Relaxed point defects in Y2SiO5 (C2/c)

Each is one defect in a periodic cell, named by the atoms that it adds and removes. Nearby atoms may have rearranged, and its site needn't be the most stable one. Unless it was free, the lattice is the bulk crystal's, which may come from another functional.

One interstitial Ni atom (NiO60Si12Y24), loosely relaxed in r2SCAN:
97
Lattice="-5.5571 0 8.8217 -7.2155 10.1085 -0.0011 -7.2155 -10.1085 -0.0011" pbc="T T T"
Ni -5.309 6.32 0.244
Y -7.958 -8.427 0.312
Y -7.937 -1.719 0.301
Y -7.943 4.995 0.295
O -10.429 0.44 0.538
O -3.238 -2.918 0.57
O -3.204 3.801 0.558
O -8.022 -3.991 0.93
O -8.042 2.729 0.918
O -8.061 9.518 0.919
O -6.706 -6.747 1.247
O -6.707 -0.013 1.248
O -6.758 6.743 1.332
O -5.249 -4.37 1.548
Y -10.136 -4.241 1.53
O -12.48 -0.928 1.539
Y -2.961 -0.835 1.459
Y -10.167 2.513 1.474
O -9.937 -1.946 1.599
O -2.725 1.429 1.618
O -5.249 2.393 1.557
O -9.925 4.799 1.599
Si -10.902 -0.614 1.691
Si -3.684 2.761 1.714
Si -10.903 6.119 1.707
Si -6.305 -0.601 2.715
Si -13.523 2.771 2.713
O -7.277 -1.92 2.844
O -14.495 1.451 2.84
Si -6.316 6.117 2.806
O -4.744 -0.983 2.868
O -11.96 2.392 2.868
O -7.279 4.797 2.881
O -11.969 -4.345 2.986
Y -7.007 -4.177 2.981
Y -14.247 -0.824 2.957
Y -7.036 2.543 2.97
O -10.49 -6.726 3.167
O -10.492 -0.001 3.15
O -10.527 6.717 3.175
O -9.137 -4.021 3.546
O -9.165 2.716 3.518
O -9.166 9.465 3.505
O -13.997 -2.892 3.901
O -6.741 0.47 3.862
O -13.959 3.848 3.856
Y -9.271 -8.462 4.103
Y -9.272 -1.715 4.107
Y -9.279 5.017 4.109
Y -10.721 1.709 4.711
Y -10.717 8.468 4.71
Y -10.695 -5.018 4.763
O -13.199 -0.445 4.949
O -6 -3.81 5.002
O -6 2.929 4.971
O -10.818 -9.465 5.31
O -10.79 -2.725 5.336
O -10.812 4.007 5.321
O -9.473 0.018 5.646
O -9.436 6.794 5.603
O -9.489 -6.76 5.688
Y -12.906 -2.514 5.861
O -8.031 -2.359 5.946
Y -5.725 0.862 5.861
O -15.229 0.977 5.943
Y -12.942 4.198 5.859
O -8.028 4.353 5.944
O -12.706 -4.789 6.014
O -5.493 -1.419 6.027
O -12.704 1.94 5.975
Si -13.678 -6.112 6.112
Si -6.475 -2.742 6.138
Si -13.663 0.612 6.098
Si -16.226 -2.715 7.048
Si -9.077 -6.141 7.14
Si -9.074 0.598 7.116
O -10.05 -4.818 7.24
O -14.68 -2.315 7.23
O -17.229 -1.425 7.209
O -10.062 1.906 7.245
O -7.516 0.999 7.269
O -14.73 4.354 7.271
Y -9.791 -2.548 7.382
Y -17.006 0.853 7.356
Y -9.792 4.141 7.365
O -13.295 -6.705 7.582
O -13.257 0.025 7.565
O -13.356 6.801 7.626
O -11.934 -9.399 7.906
O -11.924 -2.715 7.93
O -11.958 3.967 7.895
O -16.495 -3.885 8.17
O -9.505 -0.473 8.262
O -16.723 2.911 8.297
Y -12.059 -5.001 8.526
Y -12.054 1.719 8.523
Y -12.1 8.585 8.468

One interstitial Ni atom (NiO60Si12Y24, charge -2), loosely relaxed in r2SCAN:
97
Lattice="-5.5571 0 8.8217 -7.2155 10.1085 -0.0011 -7.2155 -10.1085 -0.0011" pbc="T T T"
Y -8.025 -8.318 0.305
Y -7.964 -1.711 0.276
Ni -5.531 5.869 0.364
O -3.313 -3.118 0.47
O -10.338 0.401 0.522
Y -8.09 5.331 0.46
O -3.105 3.702 0.595
O -0.755 -0.28 0.848
O -8.082 -3.965 0.908
O -8.013 2.786 0.955
O -6.681 -0.033 1.181
O -6.754 -6.696 1.325
Y -2.686 -1.116 1.437
Y -10.256 -4.247 1.514
O -12.464 -0.86 1.484
Y -10.109 2.475 1.496
O -7.954 7.449 1.452
O -5.334 -4.377 1.562
O -9.966 -1.967 1.629
O -2.734 1.303 1.622
O -5.222 2.393 1.568
Si -10.889 -0.609 1.676
Si -3.633 2.657 1.749
O -10.031 4.733 1.716
Si -10.99 6.063 1.715
Si -6.074 6.057 2.488
Si -6.247 -0.572 2.661
O -7.259 -1.878 2.846
O -4.693 -0.993 2.778
Si -13.514 2.792 2.773
Y -14.239 -0.909 2.897
O -14.464 1.474 2.949
O -11.94 2.405 2.866
O -7.322 4.94 2.864
Y -7.063 -4.192 2.973
Y -6.973 2.695 2.981
O -11.883 -4.728 3.067
O -10.48 0.026 3.127
O -10.586 6.748 3.131
O -10.4 -6.875 3.209
O -9.164 -4.038 3.529
O -9.125 9.412 3.547
O -9.127 2.706 3.557
O -13.533 -2.867 3.659
O -6.644 0.551 3.779
O -13.872 3.893 3.927
Y -9.228 -8.558 4.116
Y -9.281 -1.725 4.075
Y -9.283 5.051 4.071
Y -10.743 1.727 4.721
Y -10.767 8.473 4.677
Y -10.664 -5.107 4.784
O -5.958 -3.766 4.931
O -13.183 -0.399 4.962
O -5.926 2.981 4.993
O -10.804 -9.524 5.316
O -10.782 -2.741 5.311
O -10.778 3.989 5.361
O -9.497 -0.001 5.644
O -9.422 6.829 5.552
O -9.452 -6.821 5.733
Y -12.909 -2.514 5.768
O -8.038 -2.399 5.899
Y -5.704 0.883 5.854
O -8.005 4.388 5.891
O -12.687 -4.747 6.037
O -5.541 -1.37 5.971
O -15.235 0.947 6.006
Y -12.895 4.312 5.979
Si -13.657 -6.057 6.102
Si -6.465 -2.712 6.062
Si -13.658 0.64 6.124
O -12.728 2.007 6.051
Si -16.267 -2.753 7.049
Si -9.054 0.556 7.118
Si -9.062 -6.179 7.181
O -14.714 -2.326 7.199
O -7.536 1.105 7.179
O -10.074 -4.875 7.255
Y -9.816 -2.583 7.343
O -17.301 -1.499 7.279
O -10.1 1.822 7.311
O -14.73 4.372 7.33
Y -17.049 0.794 7.389
Y -9.691 4.045 7.377
O -13.302 6.766 7.509
O -13.336 -6.618 7.592
O -13.232 0.045 7.581
O -11.948 -9.307 7.861
O -11.943 -2.7 7.907
O -11.825 4.21 7.991
O -16.567 -3.955 8.125
O -9.302 -0.59 8.24
O -16.69 2.864 8.337
Y -12.102 -4.96 8.527
Y -12.081 1.773 8.57
Y -12.162 8.471 8.61

One interstitial Ni atom (NiO60Si12Y24, charge -4), relaxed in r2SCAN:
97
Lattice="-5.5571 0 8.8217 -7.2155 10.1085 -0.0011 -7.2155 -10.1085 -0.0011" pbc="T T T"
Y -8.122 -8.275 0.339
Y -8.014 -1.769 0.254
Y -7.937 5.162 0.341
O -9.731 -6.542 0.416
O -10.4 0.409 0.53
O -3.242 -2.87 0.618
O -8.045 -3.993 0.937
O -0.943 -0.506 0.854
O -8.005 2.695 0.922
Ni -5.473 4.302 0.897
O -6.653 -6.743 1.243
O -6.807 -0.174 1.234
O -7.055 7.08 1.443
Y -10.261 -4.439 1.519
O -5.26 -4.332 1.532
O -12.484 -0.923 1.499
Y -3.053 -0.695 1.464
Y -10.09 2.508 1.461
Si -3.834 2.878 1.528
O -9.973 -2 1.575
O -9.954 4.803 1.57
Si -10.904 -0.65 1.671
O -2.746 1.467 1.685
Si -10.909 6.13 1.723
O -5.188 1.767 1.856
Si -6.219 5.997 2.537
Si -13.5 2.748 2.709
Si -6.358 -0.585 2.751
O -11.931 2.363 2.826
Y -14.327 -1.012 2.899
O -4.807 -1.05 2.893
O -14.505 1.46 2.852
Y -6.909 2.724 2.937
O -10.434 -6.605 3.049
Y -7.03 -4.176 2.974
O -7.303 -1.929 2.977
O -11.848 -3.963 3.119
O -10.504 -0.044 3.134
O -7.382 4.903 3.149
O -10.573 6.666 3.22
O -9.145 2.716 3.505
O -9.229 9.432 3.489
O -9.12 -4.041 3.574
O -13.887 3.867 3.836
O -13.933 -2.934 3.872
O -6.775 0.523 3.865
Y -9.327 -8.427 4.001
Y -9.312 -1.78 4.086
Y -9.282 5.028 4.187
Y -10.722 -5.018 4.715
Y -10.705 1.723 4.69
Y -10.766 8.452 4.708
O -13.272 -0.466 4.908
O -5.863 2.99 4.925
O -5.982 -3.808 4.995
O -10.819 -9.476 5.299
O -10.771 -2.721 5.414
O -10.783 3.965 5.372
O -9.464 -0.038 5.582
O -9.497 6.794 5.645
O -9.507 -6.755 5.665
Y -12.945 -2.532 5.75
O -12.751 1.954 5.802
Y -5.72 0.911 5.872
O -15.26 0.962 5.945
Y -12.891 4.189 5.902
O -8.04 -2.412 6
O -5.538 -1.383 5.988
O -7.956 4.299 6.008
Si -13.596 -6.114 6.094
O -12.679 -4.764 6.058
Si -6.466 -2.735 6.117
Si -13.675 0.626 6.056
Si -9.1 0.568 7.039
Si -9.067 -6.157 7.12
Si -16.282 -2.767 7.115
O -10.122 1.843 7.109
O -14.732 -2.298 7.178
O -7.562 1.015 7.21
O -14.73 4.372 7.226
O -10.05 -4.848 7.297
O -17.298 -1.477 7.296
Y -9.829 -2.581 7.415
Y -17.031 0.809 7.356
O -13.085 -6.802 7.477
O -13.204 0.074 7.521
Y -9.685 4.045 7.507
O -13.255 6.814 7.586
O -11.952 -9.423 7.896
O -11.954 -2.739 7.943
O -11.975 4.023 7.915
O -16.553 -3.905 8.228
O -9.553 -0.464 8.215
O -16.663 2.857 8.262
Y -12.087 -5.005 8.533
Y -12.15 8.588 8.538
Y -11.906 1.682 8.694

One interstitial Ni atom (NiO60Si12Y24, charge -3, atomic moments summing to 0.6 μB), loosely relaxed in r2SCAN:
97
Lattice="-5.5571 0 8.8217 -7.2155 10.1085 -0.0011 -7.2155 -10.1085 -0.0011" pbc="T T T"
Y -8.032 -8.337 0.283
Y -7.921 -1.729 0.281
Ni -5.456 6.146 0.33
Y -8.011 5.421 0.434
O -10.347 0.417 0.485
O -3.457 -3.052 0.565
O -3.109 3.705 0.597
O -0.775 -0.293 0.826
O -8.042 -3.971 0.93
O -8.011 2.657 0.995
O -6.613 -0.086 1.169
O -6.761 -6.747 1.299
Y -2.705 -1.099 1.43
O -12.469 -0.861 1.439
Y -10.232 -4.273 1.526
Y -10.095 2.489 1.496
O -8.024 7.442 1.545
O -5.343 -4.479 1.626
O -9.961 -1.946 1.627
Si -10.899 -0.592 1.636
O -2.727 1.3 1.614
O -5.205 2.381 1.589
O -9.987 4.766 1.701
Si -3.619 2.658 1.752
Si -11.014 6.043 1.774
Si -6.003 6.021 2.486
Si -6.228 -0.599 2.666
O -7.253 -1.892 2.844
O -4.678 -1.014 2.829
Si -13.519 2.769 2.755
O -7.271 4.916 2.823
Y -14.244 -0.981 2.855
O -14.442 1.434 2.937
O -11.937 2.435 2.859
Y -7.067 -4.183 3.019
Y -6.966 2.679 2.971
O -11.852 -4.803 3.096
O -10.497 0.075 3.079
O -10.355 -6.892 3.213
O -10.662 6.672 3.233
O -9.166 -4.035 3.545
O -9.125 9.41 3.546
O -9.113 2.747 3.563
O -13.471 -2.905 3.655
O -6.65 0.535 3.765
O -13.915 3.864 3.904
Y -9.337 -1.697 4.028
Y -9.195 -8.575 4.108
Y -9.241 5.05 4.078
Y -10.725 1.773 4.71
Y -10.725 8.455 4.72
Y -10.642 -5.119 4.803
O -13.222 -0.467 4.942
O -5.944 2.965 5.01
O -6.091 -3.818 5.065
O -10.798 -9.517 5.3
O -10.777 -2.743 5.316
O -10.786 4.023 5.351
O -9.297 6.846 5.548
O -9.536 0.054 5.611
O -9.447 -6.843 5.763
Y -12.893 -2.54 5.772
O -8.107 -2.241 5.766
Y -5.699 0.867 5.823
O -8.018 4.368 5.936
O -12.686 -4.77 6.043
O -5.525 -1.409 5.98
O -15.218 0.941 6.005
O -12.71 1.949 5.961
Y -12.917 4.234 5.961
Si -13.669 -6.075 6.125
Si -6.589 -2.657 6.088
Si -13.645 0.596 6.097
Si -16.202 -2.716 7.051
Si -9.057 0.587 7.085
O -7.52 1.083 7.14
Si -9.048 -6.173 7.197
O -14.653 -2.28 7.214
O -17.236 -1.451 7.213
O -10.046 -4.862 7.257
Y -9.767 -2.582 7.342
O -10.066 1.872 7.303
O -14.718 4.367 7.34
Y -17.042 0.835 7.368
Y -9.8 4.143 7.416
O -13.318 -6.624 7.61
O -13.195 0.031 7.559
O -13.782 7.027 7.639
O -11.946 -9.31 7.83
O -11.903 -2.722 7.915
O -11.945 3.976 7.962
O -16.442 -3.89 8.168
O -9.311 -0.563 8.205
O -16.703 2.889 8.358
Y -12.196 8.503 8.505
Y -12.076 -4.978 8.552
Y -12.057 1.75 8.558

One interstitial Ni atom (NiO60Si12Y24, charge -1, atomic moments summing to 0.7 μB), loosely relaxed in r2SCAN:
97
Lattice="-5.5571 0 8.8217 -7.2155 10.1085 -0.0011 -7.2155 -10.1085 -0.0011" pbc="T T T"
Y -7.972 -8.414 0.314
Y -7.963 -1.745 0.29
Y -7.864 4.994 0.32
Ni -5.404 6.25 0.44
O -10.377 0.432 0.514
O -3.088 3.728 0.523
O -3.248 -2.911 0.576
O -8.053 -4.009 0.939
O -8.017 2.7 0.918
O -8.091 9.576 0.87
O -6.695 -6.761 1.243
O -6.708 -0.05 1.224
O -6.94 7.04 1.408
O -12.463 -0.868 1.519
Y -2.962 -0.836 1.456
O -5.213 2.365 1.51
Y -10.137 2.516 1.479
O -5.242 -4.371 1.552
Y -10.203 -4.285 1.575
O -9.957 -1.96 1.619
O -9.911 4.798 1.587
Si -10.883 -0.596 1.68
O -2.711 1.411 1.681
Si -3.656 2.753 1.699
Si -10.891 6.11 1.71
Si -6.311 -0.605 2.705
Si -13.514 2.747 2.708
Si -6.257 6.129 2.694
O -14.474 1.42 2.834
O -7.273 4.822 2.821
O -7.288 -1.917 2.866
O -4.752 -1.002 2.856
Y -14.274 -0.932 2.903
O -11.94 2.412 2.869
Y -6.993 2.583 2.943
Y -7.016 -4.186 2.971
O -10.488 -6.684 3.141
O -10.452 0.031 3.13
O -11.923 -4.235 3.172
O -10.518 6.708 3.181
O -9.12 2.749 3.52
O -9.176 9.442 3.498
O -9.126 -4.017 3.576
O -6.714 0.499 3.831
O -13.987 3.827 3.838
O -14.008 -2.96 3.909
Y -9.249 -8.477 4.086
Y -9.281 -1.719 4.114
Y -9.228 5.051 4.126
Y -10.683 1.748 4.707
Y -10.73 8.467 4.706
Y -10.676 -5.009 4.81
O -13.237 -0.5 4.904
O -6.008 -3.816 4.984
O -6.023 2.953 4.974
O -10.822 -9.458 5.29
O -10.796 4.03 5.318
O -10.782 -2.705 5.379
O -9.462 0.027 5.635
O -9.482 6.794 5.638
O -9.49 -6.792 5.713
Y -12.931 -2.551 5.827
Y -12.951 4.174 5.829
Y -5.727 0.877 5.855
O -15.229 0.953 5.931
O -12.703 1.902 5.891
O -8.033 -2.372 5.969
O -5.511 -1.411 6.005
Si -13.66 0.576 6.047
O -8.03 4.386 6.002
Si -13.684 -6.106 6.139
O -12.687 -4.802 6.076
Si -6.472 -2.751 6.128
Si -16.262 -2.699 7.073
Si -9.074 0.61 7.106
Si -9.06 -6.147 7.154
O -10.037 -4.824 7.248
O -14.702 -2.33 7.228
O -17.252 -1.399 7.214
O -10.062 1.917 7.225
Y -17.008 0.867 7.346
O -7.518 1.007 7.258
O -14.716 4.348 7.262
Y -9.809 -2.54 7.401
Y -9.843 4.177 7.431
O -13.234 -0.003 7.517
O -13.274 -6.73 7.585
O -13.306 6.781 7.6
O -12.008 3.877 7.813
O -11.934 -9.381 7.888
O -11.938 -2.733 7.946
O -16.591 -3.815 8.224
O -9.513 -0.452 8.259
O -16.707 2.908 8.313
Y -12.07 -5.006 8.535
Y -12.056 1.685 8.496
Y -12.111 8.592 8.47

One interstitial Ni atom (NiO60Si12Y24, charge +1, atomic moments summing to 1 μB), loosely relaxed in r2SCAN:
97
Lattice="-5.5571 0 8.8217 -7.2155 10.1085 -0.0011 -7.2155 -10.1085 -0.0011" pbc="T T T"
Y -7.925 -8.479 0.305
Y -7.858 -1.914 0.274
Y -7.905 5.036 0.27
O -3.277 -2.849 0.541
O -3.281 3.852 0.545
O -10.496 0.541 0.633
O -8.028 -4.091 0.882
Ni -8.61 0.686 0.924
O -8.091 2.614 0.861
O -8.046 9.456 0.901
O -6.689 6.734 1.227
O -6.677 -6.776 1.257
O -6.787 0.032 1.266
Y -10.186 -4.199 1.447
Y -2.966 -0.788 1.434
O -5.227 -4.384 1.542
O -9.929 -1.896 1.546
O -12.495 -0.956 1.526
O -5.26 2.371 1.543
Y -10.322 2.733 1.496
O -2.71 1.465 1.566
O -9.879 4.9 1.56
Si -10.942 -0.615 1.745
Si -3.698 2.774 1.693
Si -10.901 6.188 1.688
Si -6.332 -0.62 2.724
Si -13.548 2.735 2.734
Si -6.304 6.112 2.685
O -7.259 -1.969 2.771
O -4.759 -0.937 2.827
O -14.508 1.413 2.827
O -7.265 4.776 2.753
O -11.953 -4.341 2.864
Y -7.028 -4.241 2.949
O -11.983 2.378 2.927
Y -14.272 -0.854 2.959
Y -7.068 2.51 2.955
O -10.504 -6.739 3.154
O -10.562 -0.058 3.22
O -10.508 6.77 3.158
O -9.154 -4.001 3.48
O -9.195 2.797 3.485
O -9.179 9.487 3.494
O -14.015 -2.96 3.843
O -6.813 0.417 3.875
O -14.014 3.8 3.873
Y -9.264 -8.448 4.105
Y -9.249 -1.721 4.1
Y -9.242 5.072 4.106
Y -10.688 -5.013 4.706
Y -10.675 1.728 4.726
Y -10.711 8.483 4.703
O -6.057 2.878 4.946
O -6.022 -3.848 4.95
O -13.271 -0.492 4.988
O -10.825 -9.446 5.317
O -10.808 -2.721 5.289
O -10.816 4.057 5.308
O -9.474 -6.729 5.651
O -9.466 0.006 5.656
O -9.487 6.786 5.667
Y -12.941 -2.582 5.818
Y -12.948 4.186 5.85
O -8.011 -2.38 5.944
Y -5.752 0.819 5.861
O -8.006 4.393 5.942
O -12.671 -4.846 5.967
O -5.471 -1.454 5.986
O -15.23 1.003 5.985
O -12.67 1.899 6.015
Si -13.67 -6.145 6.092
Si -6.452 -2.772 6.095
Si -13.675 0.59 6.135
Si -9.069 -6.114 7.104
Si -16.283 -2.727 7.127
Si -9.069 0.619 7.111
O -10.014 -4.776 7.203
O -9.991 1.985 7.17
Y -9.801 -2.505 7.339
O -14.703 -2.408 7.269
O -17.228 -1.39 7.259
Y -17.046 0.871 7.345
O -7.503 0.947 7.296
O -14.716 4.334 7.278
Y -9.786 4.267 7.339
O -13.274 -6.754 7.556
O -13.269 0.003 7.617
O -13.27 6.739 7.561
O -11.94 -9.466 7.902
O -11.91 -2.806 7.875
O -11.922 3.992 7.917
O -16.744 -3.792 8.271
O -9.607 -0.395 8.269
O -16.793 2.96 8.261
Y -11.921 1.757 8.431
Y -11.991 -5.081 8.488
Y -12.046 8.472 8.501

One interstitial Ni atom (NiO60Si12Y24, charge +3, atomic moments summing to 1 μB), loosely relaxed in r2SCAN:
97
Lattice="-5.5571 0 8.8217 -7.2155 10.1085 -0.0011 -7.2155 -10.1085 -0.0011" pbc="T T T"
Y -7.909 4.987 0.232
Y -8.074 -8.339 0.304
Y -7.898 -1.753 0.263
O -3.024 3.548 0.41
O -3.21 -2.885 0.541
O -10.506 0.535 0.584
O -8.062 2.737 0.841
O -7.908 -4.032 0.91
Ni -11.846 -2.701 0.96
O -8.119 9.559 0.986
O -6.434 6.806 1.083
O -6.715 -6.775 1.221
O -6.703 0.026 1.215
O -10.134 -2.005 1.391
Y -10.195 2.631 1.428
O -5.173 -4.393 1.506
Y -3.04 -0.842 1.497
O -5.26 2.454 1.469
Y -9.827 -4.647 1.56
O -9.847 4.842 1.56
O -12.427 -1.069 1.675
Si -10.856 -0.518 1.728
Si -3.693 2.71 1.656
Si -10.84 6.138 1.673
O -2.793 1.365 1.777
O -11.834 -4.073 2.639
Si -6.245 6.18 2.646
O -7.384 -1.877 2.746
Si -6.362 -0.585 2.683
Si -13.525 2.768 2.703
O -7.181 4.861 2.655
O -11.976 2.293 2.834
O -4.833 -1.085 2.867
O -14.563 1.503 2.902
Y -7.053 2.528 2.88
O -10.476 -6.548 2.997
Y -6.856 -4.1 2.971
Y -14.366 -0.749 3.035
O -10.363 -0.041 3.162
O -10.476 6.716 3.16
O -9.039 -4.028 3.526
O -9.162 2.775 3.473
O -9.241 9.412 3.572
O -13.985 -2.893 3.762
O -6.754 0.484 3.839
O -13.864 3.919 3.803
Y -9.347 -8.474 4.13
Y -9.252 5.015 4.098
Y -9.235 -1.743 4.164
Y -10.651 -4.952 4.746
Y -10.705 1.721 4.706
Y -10.848 8.387 4.687
O -6.061 2.953 4.878
O -5.894 -3.742 4.973
O -13.248 -0.451 4.952
O -10.822 -2.73 5.293
O -10.781 3.987 5.287
O -10.848 -9.541 5.379
O -9.493 -6.726 5.605
O -9.492 -0.025 5.669
Y -12.955 -2.527 5.84
Y -5.771 0.93 5.841
Y -12.916 4.202 5.818
O -12.681 -4.773 5.856
O -8.042 -2.414 5.935
O -8.011 4.453 5.934
O -9.691 6.745 5.87
Si -13.663 -6.073 6.035
O -15.296 0.948 5.963
O -12.74 1.931 5.994
Si -6.482 -2.75 6.114
O -5.564 -1.373 6.059
Si -13.717 0.608 6.102
Si -9.062 -6.133 7.069
Si -9.102 0.6 7.12
O -10.014 -4.789 7.164
O -10.084 1.919 7.182
O -14.71 4.326 7.223
Si -16.335 -2.805 7.272
O -14.773 -2.442 7.278
O -7.543 0.998 7.274
Y -9.791 4.131 7.336
Y -9.814 -2.516 7.372
Y -17.074 0.836 7.41
O -13.237 -6.691 7.485
O -13.317 -0.023 7.554
O -13.362 6.787 7.595
O -17.323 -1.572 7.781
O -12.019 -9.383 7.942
O -11.943 -2.741 7.879
O -11.91 4.035 7.87
O -16.776 2.937 8.221
O -9.54 -0.44 8.291
Y -12.37 8.672 8.387
Y -11.949 -5.07 8.491
O -16.647 -3.931 8.513
Y -12.081 1.71 8.457
